Relaxed structures from a DFT study of N2 adsorbed on amorphous SiO2 with 4.1 Si-CH3 per nm²

They can include metastable forms and reference structures, such as a clean host or a free molecule. Learned potentials proposed many of the starting structures, and made any amorphous part.

A slab (C6H24N2O54Si29), relaxed in r2SCAN+rVV10 with the first 34 atoms held:
115
Lattice="12.0481 0 0 -0.1842 12.0409 0 0 0 28" pbc="T T F"
H 6.495 8.504 5
H 1.397 2.37 5.221
H 5.891 4.253 5.189
H 11.44 11.547 5.236
O 0.269 11.591 5.618
O 0.771 2.226 5.933
O 8.161 3.645 6.092
H 10.633 4.226 6.212
Si 6.606 3.958 6.436
Si 6.571 8.685 6.449
Si 0.771 0.764 6.654
O 7.192 10.182 6.744
H 2.94 4.14 6.884
Si 9.444 3.98 7.027
O 5.941 2.668 7.147
O 7.549 7.546 7.092
O 5.076 8.57 7.086
O 2.237 0.405 7.21
O 6.488 5.182 7.481
O 9.145 0.083 7.704
O 11.695 0.874 7.784
O 9.067 5.368 7.81
O 3.884 10.753 7.875
O 9.703 2.679 7.951
Si 7.654 6.183 7.968
Si 7.948 10.878 8
Si 3.326 0.06 8.346
Si 10.2 1.178 8.301
Si 4.285 9.267 8.312
O 8.806 9.659 8.647
O 2.967 8.441 8.835
O 6.863 11.426 9.101
O 5.329 9.28 9.562
O 2.308 11.819 9.685
Si 2.998 4.307 8.334
O 2.995 5.901 8.477
O 4.469 1.164 8.659
Si 5.356 2.518 8.666
O 4.365 3.743 8.986
O 1.776 3.637 9.17
O 7.331 6.455 9.527
Si 2.852 7.03 9.594
O 6.512 2.624 9.815
O 10.334 1.085 9.901
Si 9.223 9.486 10.204
O 1.424 6.813 10.336
O 10.702 10.048 10.438
O 11.708 3.271 10.582
O 4.147 7.03 10.584
Si 1.278 3.341 10.685
O 9.044 7.975 10.716
Si 7.104 11.456 10.711
O 9.017 3.142 10.819
Si 10.439 2.332 10.933
Si 4.983 8.399 10.917
Si 7.571 2.408 11.026
Si 7.707 7.087 10.963
Si 2.025 0.321 11.129
O 7.923 0.841 11.063
O 8.203 10.356 11.093
O 1.976 1.956 11.207
O 0.338 11.86 11.354
O 6.426 7.959 11.513
O 1.653 4.594 11.685
Si 11.459 10.611 11.748
O 5.884 11.224 11.745
Si 1.17 6.158 11.804
O 3.973 9.252 11.85
O 8.068 5.989 12.07
O 0.34 9.364 12.188
O 2.794 11.668 12.247
O 10.736 1.77 12.405
O 11.718 6.211 12.433
O 7.056 2.724 12.538
O 1.952 7.202 12.797
Si 3.383 10.31 12.932
O 10.416 11.193 12.864
H 10.403 4.317 13.156
H 8.933 3.437 13.292
Si 1.164 8.553 13.322
Si 5.995 11.194 13.407
Si 10.32 0.652 13.504
Si 8.572 5.834 13.623
C 9.489 4.238 13.745
H 7.097 9.074 13.714
H 8.312 10.341 13.707
O 8.757 0.963 13.843
O 6.207 0.676 13.931
Si 7.351 1.809 13.894
O 2.269 9.584 13.864
O 4.564 10.665 13.947
N 3.767 3.002 13.978
Si 11.325 6.65 13.996
O 9.731 6.949 14.004
C 7.312 10.09 14.047
N 2.862 2.43 14.2
H 6.303 5.405 14.445
O 0.058 8.045 14.382
H 6.731 7.107 14.6
C 7.108 6.089 14.719
H 0.355 0.71 14.784
H 9.76 3.965 14.762
H -0.032 4.392 14.816
C 11.343 0.823 15.02
H 7.29 10.104 15.139
C -0.074 5.406 15.209
H 11.202 1.8 15.485
C 7.148 2.741 15.466
H 6.148 3.173 15.503
H 0.941 5.706 15.481
H 7.869 3.527 15.657
H 11.08 0.056 15.751
H 7.346 5.944 15.774
H 11.383 5.394 16.127
H 7.216 2.008 16.274

A slab (C6H24N2O54Si29), relaxed in r2SCAN+rVV10 with the first 34 atoms held:
115
Lattice="12.0481 0 0 -0.1842 12.0409 0 0 0 28" pbc="T T F"
H 6.495 8.504 5
H 1.397 2.37 5.221
H 5.891 4.253 5.189
H 11.44 11.547 5.236
O 0.269 11.591 5.618
O 0.771 2.226 5.933
O 8.161 3.645 6.092
H 10.633 4.226 6.212
Si 6.606 3.958 6.436
Si 6.571 8.685 6.449
Si 0.771 0.764 6.654
O 7.192 10.182 6.744
H 2.94 4.14 6.884
Si 9.444 3.98 7.027
O 5.941 2.668 7.147
O 7.549 7.546 7.092
O 5.076 8.57 7.086
O 2.237 0.405 7.21
O 6.488 5.182 7.481
O 9.145 0.083 7.704
O 11.695 0.874 7.784
O 9.067 5.368 7.81
O 3.884 10.753 7.875
O 9.703 2.679 7.951
Si 7.654 6.183 7.968
Si 7.948 10.878 8
Si 3.326 0.06 8.346
Si 10.2 1.178 8.301
Si 4.285 9.267 8.312
O 8.806 9.659 8.647
O 2.967 8.441 8.835
O 6.863 11.426 9.101
O 5.329 9.28 9.562
O 2.308 11.819 9.685
Si 2.998 4.306 8.334
O 2.99 5.9 8.482
O 4.469 1.165 8.659
Si 5.357 2.518 8.667
O 4.368 3.746 8.979
O 1.779 3.63 9.167
O 7.33 6.451 9.53
Si 2.846 7.032 9.595
O 6.511 2.618 9.819
O 10.33 1.08 9.9
Si 9.221 9.481 10.204
O 1.414 6.824 10.333
O 10.702 10.04 10.44
O 11.702 3.266 10.567
O 4.14 7.033 10.588
Si 1.271 3.341 10.679
O 9.038 7.971 10.718
Si 7.105 11.454 10.711
O 9.016 3.141 10.814
Si 10.437 2.33 10.928
Si 4.977 8.401 10.917
Si 7.574 2.403 11.027
Si 7.698 7.086 10.967
Si 2.024 0.325 11.129
O 7.928 0.837 11.066
O 8.202 10.353 11.093
O 1.972 1.96 11.214
O 0.335 11.863 11.346
O 6.418 7.96 11.514
O 1.626 4.601 11.674
Si 11.463 10.61 11.743
O 5.885 11.224 11.744
Si 1.156 6.167 11.799
O 3.969 9.258 11.847
O 8.045 5.996 12.088
O 0.352 9.369 12.183
O 2.789 11.671 12.249
N 4.535 4.243 12.311
O 10.735 1.774 12.403
O 11.708 6.225 12.435
O 7.075 2.716 12.545
O 1.95 7.202 12.794
Si 3.384 10.316 12.932
O 10.424 11.193 12.863
H 10.397 4.332 13.162
H 8.916 3.467 13.289
Si 1.17 8.557 13.321
N 4.278 4.291 13.372
Si 6 11.189 13.406
Si 10.335 0.652 13.503
Si 8.571 5.857 13.636
H 7.103 9.065 13.69
H 8.316 10.335 13.71
C 9.482 4.256 13.75
O 6.225 0.669 13.934
O 8.776 0.96 13.859
Si 7.369 1.801 13.902
O 2.274 9.585 13.866
O 4.567 10.668 13.945
Si 11.32 6.67 13.997
O 9.729 6.98 13.994
C 7.314 10.077 14.039
O 0.061 8.059 14.381
H 6.345 5.418 14.603
H 6.738 7.135 14.624
H 0.383 0.717 14.763
H 9.751 3.971 14.765
H -0.05 4.416 14.83
C 7.147 6.134 14.777
C 11.372 0.826 15.009
H 7.285 10.077 15.132
C 11.948 5.429 15.222
H 11.23 1.8 15.479
C 7.151 2.741 15.466
H 6.137 3.143 15.502
H 0.907 5.73 15.516
H 7.849 3.551 15.646
H 11.123 0.055 15.741
H 7.453 6.06 15.823
H 11.335 5.418 16.127
H 7.242 2.021 16.283
